Relaxed crystal structures

YbRh (Pm-3m), relaxed in r2SCAN+rVV10:
{"group": "Pm-3m", "cell": {"a": 3.341}, "sites": [["Rh", "1a", 0, 0, 0], ["Yb", "1b", 0.5, 0.5, 0.5]]}

CaRh (Pm-3m), relaxed in r2SCAN+rVV10:
{"group": "Pm-3m", "cell": {"a": 3.373}, "sites": [["Rh", "1a", 0, 0, 0], ["Ca", "1b", 0.5, 0.5, 0.5]]}

AcRh (Pm-3m), relaxed in r2SCAN+rVV10:
{"group": "Pm-3m", "cell": {"a": 3.681}, "sites": [["Rh", "1a", 0, 0, 0], ["Ac", "1b", 0.5, 0.5, 0.5]]}

AcRh (Fm-3m), relaxed in r2SCAN+rVV10:
{"group": "Fm-3m", "cell": {"a": 5.96}, "sites": [["Ac", "4a", 0, 0, 0], ["Rh", "4b", 0.5, 0.5, 0.5]]}

RhPb (Pm-3m), relaxed in r2SCAN+rVV10:
{"group": "Pm-3m", "cell": {"a": 3.328}, "sites": [["Rh", "1a", 0, 0, 0], ["Pb", "1b", 0.5, 0.5, 0.5]]}

RhSn (Pm-3m), relaxed in r2SCAN+rVV10:
{"group": "Pm-3m", "cell": {"a": 3.224}, "sites": [["Rh", "1a", 0, 0, 0], ["Sn", "1b", 0.5, 0.5, 0.5]]}

Ac4Rh3P (Pm-3m), relaxed in r2SCAN+rVV10:
{"group": "Pm-3m", "cell": {"a": 6.064}, "sites": [["Ac", "1a", 0, 0, 0], ["Ac", "3c", 0, 0.5, 0.5], ["Rh", "3d", 0.5, 0, 0], ["P", "1b", 0.5, 0.5, 0.5]]}

Rh4H3 (Pm-3m), relaxed in r2SCAN+rVV10:
{"group": "Pm-3m", "cell": {"a": 3.963}, "sites": [["Rh", "1a", 0, 0, 0], ["Rh", "3c", 0, 0.5, 0.5], ["H", "3d", 0.5, 0, 0]]}

LaRh (Pm-3m), relaxed in r2SCAN+rVV10:
{"group": "Pm-3m", "cell": {"a": 3.56}, "sites": [["Rh", "1a", 0, 0, 0], ["La", "1b", 0.5, 0.5, 0.5]]}
